Relaxed structures from a DFT study of one Mo atom on free-standing monolayer h-BN with a single B vacancy, at 6% biaxial tension

They can include metastable forms and reference structures, such as a clean host or a free molecule. Learned potentials proposed many of the starting structures, and made any amorphous part.

A slab (B35MoN36, net moment 1 μB), relaxed in r2SCAN+rVV10:
72
Lattice="15.8962 0 0 -7.9481 13.7665 0 0 0 14" pbc="T T F"
B -0.001 4.643 6.549
N -2.658 6.14 6.55
N -0.001 6.15 6.547
N 2.655 6.14 6.55
B -1.329 6.899 6.547
B 1.326 6.899 6.547
N -3.96 8.396 6.55
N -1.321 8.416 6.547
N 1.319 8.416 6.547
N 3.958 8.396 6.549
B -2.639 9.168 6.547
B -0.001 9.178 6.547
B 2.636 9.168 6.547
N -2.624 10.692 6.547
N -0.001 10.702 6.547
N 2.621 10.692 6.547
B -3.929 11.445 6.549
B 3.926 11.445 6.549
B -1.311 11.467 6.547
B 1.309 11.467 6.547
N -1.304 12.998 6.55
N 1.301 12.998 6.55
B 7.947 0.001 6.552
N 2.666 1.54 6.604
N 5.313 1.532 6.563
N 7.947 1.532 6.556
N 10.58 1.532 6.563
N 13.228 1.54 6.603
B 3.985 2.302 6.577
B 6.628 2.299 6.559
B 9.266 2.299 6.559
B 11.909 2.302 6.577
B -1.348 2.407 6.597
B 1.346 2.407 6.597
N 3.983 3.837 6.563
N 6.626 3.826 6.561
N 9.268 3.826 6.561
N 11.911 3.837 6.563
N -1.353 3.905 6.55
N 1.35 3.905 6.55
B -2.671 4.629 6.551
B 2.668 4.629 6.551
B 5.304 4.592 6.559
B 7.947 4.589 6.56
B 10.59 4.592 6.559
N 5.299 6.118 6.556
N 7.947 6.114 6.561
N 10.595 6.118 6.556
B 3.974 6.883 6.552
B 6.623 6.877 6.559
B 9.271 6.877 6.559
B 11.92 6.883 6.552
N 6.616 8.398 6.563
N 9.278 8.398 6.563
B -5.275 9.14 6.551
B 5.273 9.14 6.551
B 7.947 9.164 6.577
N -5.243 10.644 6.55
N 5.241 10.644 6.55
N 7.947 10.687 6.603
B -6.539 11.397 6.597
B 6.536 11.397 6.597
N -3.892 12.985 6.55
N 3.889 12.985 6.55
B -5.192 13.73 6.597
B 5.189 13.73 6.597
B -2.606 13.764 6.551
B 2.603 13.764 6.551
N -0.001 1.805 6.684
N -6.386 12.864 6.684
N 6.384 12.864 6.684
Mo -0.001 0 7.453
